Relaxed crystal structures

RaNb2O6 (C2221), relaxed in r2SCAN:
{"group": "C222_1", "cell": {"a": 7.935, "b": 12.364, "c": 10.442}, "sites": [["Ra", "4b", 0, 0.0738, 0.25], ["Ra", "4b", 0, 0.6204, 0.25], ["Nb", "8c", 0.2269, 0.3608, 0.0723], ["Nb", "8c", 0.2298, 0.1438, 0.9231], ["O", "4a", 0.2082, 0, 0], ["O", "4a", 0.8001, 0, 0], ["O", "8c", -0.0013, 0.378, 0.4587], ["O", "8c", -0.003, 0.1556, 0.6098], ["O", "8c", 0.224, 0.2013, 0.3931], ["O", "8c", 0.2184, 0.414, 0.2501], ["O", "8c", 0.2234, 0.2035, 0.1064]]}

SrNb2O6 (C2221), relaxed in r2SCAN:
{"group": "C222_1", "cell": {"a": 7.647, "b": 12.173, "c": 10.151}, "sites": [["Sr", "4b", 0, 0.0827, 0.25], ["Sr", "4b", 0, 0.6496, 0.25], ["Nb", "8c", 0.2319, 0.363, 0.0716], ["Nb", "8c", 0.236, 0.1413, 0.923], ["O", "4a", 0.1834, 0, 0], ["O", "4a", 0.821, 0, 0], ["O", "8c", 0.001, 0.3816, 0.4754], ["O", "8c", -0.001, 0.1644, 0.6184], ["O", "8c", 0.2136, 0.2009, 0.3879], ["O", "8c", 0.2114, 0.4257, 0.2498], ["O", "8c", 0.2137, 0.2035, 0.1112]]}

RaTa2O6 (Cmcm), relaxed in r2SCAN:
{"group": "Cmcm", "cell": {"a": 7.749, "b": 12.461, "c": 10.475}, "sites": [["Ra", "4c", 0, 0.0722, 0.25], ["Ra", "4c", 0, 0.6206, 0.25], ["Ta", "16h", 0.2489, 0.3583, 0.0738], ["O", "8e", 0.205, 0, 0], ["O", "8f", 0, 0.1543, 0.6085], ["O", "8f", 0, 0.377, 0.0425], ["O", "8g", 0.2177, 0.4115, 0.25], ["O", "16h", 0.2228, 0.2022, 0.1061]]}

BaSb2O6 (Cmcm), relaxed in r2SCAN:
{"group": "Cmcm", "cell": {"a": 7.606, "b": 12.383, "c": 10.266}, "sites": [["Ba", "4c", 0, 0.0666, 0.25], ["Ba", "4c", 0, 0.6248, 0.25], ["Sb", "16h", 0.2484, 0.3588, 0.0722], ["O", "8e", 0.1896, 0, 0], ["O", "8f", 0, 0.1591, 0.6167], ["O", "8f", 0, 0.3827, 0.0266], ["O", "8g", 0.2097, 0.4191, 0.25], ["O", "16h", 0.2158, 0.2021, 0.1096]]}

RaSb2O6 (Cmcm), relaxed in r2SCAN:
{"group": "Cmcm", "cell": {"a": 7.664, "b": 12.491, "c": 10.369}, "sites": [["Ra", "4c", 0, 0.0663, 0.25], ["Ra", "4c", 0, 0.6159, 0.25], ["Sb", "16h", 0.2486, 0.3581, 0.0721], ["O", "8e", 0.1961, 0, 0], ["O", "8f", 0, 0.1566, 0.614], ["O", "8f", 0, 0.3821, 0.0318], ["O", "8g", 0.2113, 0.414, 0.25], ["O", "16h", 0.2185, 0.2024, 0.1078]]}
